Relaxed point defects in LiSiSe2 (P2/c)

Each is one defect in a periodic cell, named by the atoms that it adds and removes. Nearby atoms may have rearranged, and its site needn't be the most stable one. Unless it was free, the lattice is the bulk crystal's, which may come from another functional.

One interstitial Li atom (Li33Se64Si32, charge +1), relaxed in r2SCAN+rVV10:
129
Lattice="-6.7037 7.6378 10.84 6.7037 7.6378 -10.84 -10.4289 7.6378 -10.6647" pbc="T T T"
Se -3.098 15.105 -18.67
Se -5.055 13.241 -16.155
Li -2.792 11.457 -16.128
Se -4.857 17.06 -15.966
Si -6.064 15.102 -15.541
Si -1.188 13.52 -14.019
Se -2.256 11.605 -13.607
Li -0.176 9.81 -13.469
Li -8.74 9.792 -13.379
Li -4.46 13.037 -13.443
Se -6.443 15.383 -13.254
Se -6.65 11.592 -13.156
Si -7.742 13.507 -12.82
Si -2.848 15.138 -11.297
Se 4.536 9.454 -10.959
Se -4.119 9.464 -10.877
Se -4.035 17.101 -10.865
Se 0.176 9.658 -10.83
Li -1.771 11.527 -10.762
Se -8.472 17.282 -10.774
Li -6.263 18.672 -10.779
Li -6.149 7.642 -10.706
Se -8.269 9.539 -10.698
Li -10.402 11.464 -10.663
Li -6.024 11.879 -10.639
Se -3.817 13.271 -10.643
Se -8.252 13.452 -10.551
Si -0.84 7.808 -10.199
Si -9.433 7.749 -10.107
Si -9.441 15.415 -10.119
Si 4.03 9.374 -8.694
Si -4.493 9.448 -8.572
Si -4.547 17.044 -8.597
Se 2.974 11.296 -8.277
Se -5.639 18.959 -8.261
Se 2.728 7.504 -8.24
Se -5.601 11.33 -8.159
Se -5.846 15.168 -8.162
Se -5.704 7.513 -8.065
Li 0.777 9.873 -8.083
Li -7.814 9.914 -7.97
Li -3.489 13.147 -8.014
Li -7.829 17.513 -7.974
Se -1.239 7.506 -7.925
Se -1.411 11.327 -7.885
Se -10.021 11.278 -7.822
Se -9.806 15.153 -7.84
Se -10.032 18.947 -7.809
Si -2.473 9.414 -7.464
Si -11.084 9.359 -7.391
Si -11.101 17.032 -7.399
Si 2.34 7.778 -5.96
Si -6.225 15.45 -5.875
Si -6.236 7.805 -5.802
Se -7.421 5.83 -5.451
Se 1.154 5.802 -5.549
Se -7.431 13.491 -5.451
Li -0.931 3.82 -5.376
Se -3.189 5.63 -5.406
Li 3.346 11.427 -5.445
Li -0.93 11.457 -5.376
Se -3.18 13.281 -5.404
Li -5.213 3.828 -5.33
Se 1.321 9.633 -5.348
Li -9.498 11.459 -5.288
Li -5.205 11.487 -5.307
Se -11.743 13.242 -5.329
Se -7.234 17.311 -5.26
Se -3.009 9.458 -5.209
Se -7.249 9.672 -5.248
Se -3.015 17.113 -5.203
Se -11.57 17.083 -5.126
Si -4.189 7.486 -4.765
Si -12.755 15.109 -4.775
Si -4.2 15.136 -4.793
Si 0.671 5.861 -3.283
Si 0.614 13.501 -3.288
Si -7.908 13.555 -3.186
Se -0.448 11.588 -2.867
Se -0.385 3.943 -2.848
Se -0.617 7.74 -2.823
Se -8.972 11.636 -2.754
Li -2.599 5.375 -2.663
Se -9.185 7.763 -2.736
Li 1.63 9.767 -2.738
Li -2.638 13.04 -2.67
Se -9.192 15.445 -2.748
Li -6.897 9.816 -2.607
Li -11.177 13.006 -2.604
Se -4.815 3.973 -2.466
Se -4.571 7.771 -2.485
Se -4.835 11.618 -2.474
Se -13.284 15.401 -2.511
Se -4.589 15.411 -2.512
Se -13.389 11.584 -2.419
Si -5.871 5.894 -2.053
Si -5.89 13.54 -2.058
Si -14.497 13.466 -2.006
Si -1.02 15.105 -0.554
Si -1.024 7.463 -0.546
Si -9.561 15.164 -0.47
Se -2.219 9.432 -0.128
Li -4.268 3.829 0.047
Se -6.539 9.673 0.012
Li -4.297 11.448 0.041
Li -0.089 11.386 0.01
Se -2.024 5.604 0.076
Li -8.591 11.451 0.087
Se -2.036 13.256 0.077
Se -10.724 13.374 0.122
Se -6.345 5.844 0.216
Se -6.397 13.46 0.207
Se -14.872 13.451 0.299
Si -7.538 7.813 0.633
Si -2.693 9.383 2.142
Se -3.992 7.505 2.572
Se -3.749 11.304 2.555
Li -1.669 5.461 2.695
Li -1.684 13.105 2.717
Li -5.965 9.903 2.751
Li -10.255 13.124 2.803
Se -7.946 7.537 2.91
Se -8.18 11.334 2.936
Si -9.235 9.415 3.371
Si -4.373 7.79 4.852
Se -5.553 5.818 5.297
Li -3.35 11.448 5.418
Se -5.374 9.646 5.494
Se -7.325 7.771 8.012

One Li vacancy (Li31Se64Si32, charge -1), relaxed in r2SCAN+rVV10:
127
Lattice="-6.7037 7.6378 10.84 6.7037 7.6378 -10.84 -10.4289 7.6378 -10.6647" pbc="T T T"
Se -3.138 15.121 -18.7
Se -5.042 13.26 -16.168
Li -2.806 11.471 -16.124
Li -7.073 19.081 -16.082
Li -7.086 11.482 -15.981
Se -4.878 17.076 -15.965
Si -6.061 15.102 -15.529
Si -1.196 13.537 -14.026
Se -2.261 11.618 -13.615
Li -0.199 9.809 -13.456
Li -8.746 17.409 -13.367
Li -8.727 9.83 -13.344
Se -6.705 11.56 -13.253
Li -4.523 12.951 -13.327
Se -6.453 15.369 -13.256
Si -7.72 13.461 -12.78
Si -2.864 15.103 -11.279
Se 4.488 9.434 -10.96
Se -4.129 9.465 -10.916
Se -4.036 17.099 -10.867
Se 0.15 9.663 -10.83
Li -1.944 11.453 -10.77
Li 2.42 11.455 -10.797
Se -8.356 9.621 -10.726
Se -3.939 13.287 -10.693
Se -8.416 17.279 -10.745
Li -6.146 19.093 -10.709
Li -10.349 11.458 -10.648
Se -8.164 13.446 -10.503
Si -0.863 7.803 -10.214
Si -9.43 7.806 -10.139
Si -9.393 15.385 -10.148
Si 4.015 9.383 -8.692
Si -4.574 9.449 -8.639
Si -4.541 17.034 -8.608
Se 2.949 11.3 -8.281
Se -5.841 7.541 -8.162
Se 2.714 7.511 -8.233
Se -5.59 11.35 -8.166
Se -5.836 15.158 -8.158
Se -5.613 18.948 -8.189
Li 0.736 9.873 -8.083
Li -7.771 9.954 -8.092
Li -3.572 13.081 -8.075
Li -12.093 13.101 -7.962
Li -7.821 17.504 -8.011
Se -1.232 7.525 -7.929
Se -1.461 11.311 -7.897
Se -9.806 15.136 -7.858
Se -10.032 11.292 -7.804
Se -10.027 18.933 -7.802
Si -2.552 9.398 -7.512
Si -11.097 9.374 -7.393
Si -11.091 17.013 -7.395
Si -6.232 7.808 -5.889
Si 2.345 7.785 -5.947
Si -6.221 15.439 -5.878
Se -7.416 5.834 -5.453
Se 1.143 5.828 -5.521
Se -7.419 13.477 -5.451
Li -0.927 3.831 -5.371
Se -3.195 5.628 -5.422
Li -5.209 11.428 -5.438
Li -0.938 11.442 -5.383
Se -3.179 13.273 -5.42
Li -5.22 3.829 -5.336
Se 1.33 9.644 -5.332
Li -9.487 11.438 -5.294
Se -11.761 13.255 -5.329
Se -3.007 9.445 -5.232
Se -7.252 9.65 -5.25
Se -3.01 17.095 -5.209
Se -7.236 17.293 -5.25
Se -11.578 17.07 -5.128
Si -4.21 7.487 -4.807
Si -4.198 15.121 -4.795
Si -12.777 15.108 -4.7
Si 0.659 13.512 -3.278
Si 0.687 5.875 -3.241
Si -7.905 13.535 -3.185
Se -0.405 3.961 -2.857
Se -0.405 11.594 -2.87
Se -0.634 7.748 -2.826
Se -8.969 11.615 -2.778
Se -0.644 15.381 -2.822
Li -2.601 5.401 -2.671
Se -9.154 7.79 -2.718
Li -2.609 13.033 -2.676
Se -9.19 15.411 -2.72
Li -6.89 9.798 -2.628
Li -11.176 13.045 -2.568
Se -4.814 3.972 -2.473
Se -4.578 7.761 -2.521
Se -4.816 11.611 -2.484
Se -4.587 15.4 -2.513
Se -13.383 11.599 -2.39
Se -13.16 15.388 -2.42
Si -5.879 5.89 -2.061
Si -5.883 13.523 -2.064
Si -14.456 13.513 -1.971
Si -1.002 7.469 -0.541
Si -1.025 15.099 -0.539
Si -9.605 15.163 -0.43
Se -2.207 9.432 -0.117
Se -6.521 9.665 0.01
Li -0.003 11.447 -0.002
Li -4.285 11.455 0.043
Se -2.014 5.61 0.077
Li -8.565 11.463 0.088
Se -2.047 13.245 0.076
Se -6.352 5.838 0.206
Se -10.581 13.269 0.166
Se -6.362 13.477 0.204
Se -14.961 13.448 0.288
Si -7.543 7.81 0.624
Si -2.686 9.387 2.15
Se -3.981 7.509 2.599
Se -3.753 11.299 2.57
Li -1.679 13.112 2.715
Li -5.959 9.875 2.762
Li -10.25 13.138 2.788
Se -7.924 7.529 2.908
Se -8.163 11.315 2.955
Si -9.227 9.397 3.364
Si -4.37 7.789 4.88
Se -5.558 5.815 5.294
Se -5.389 9.636 5.506
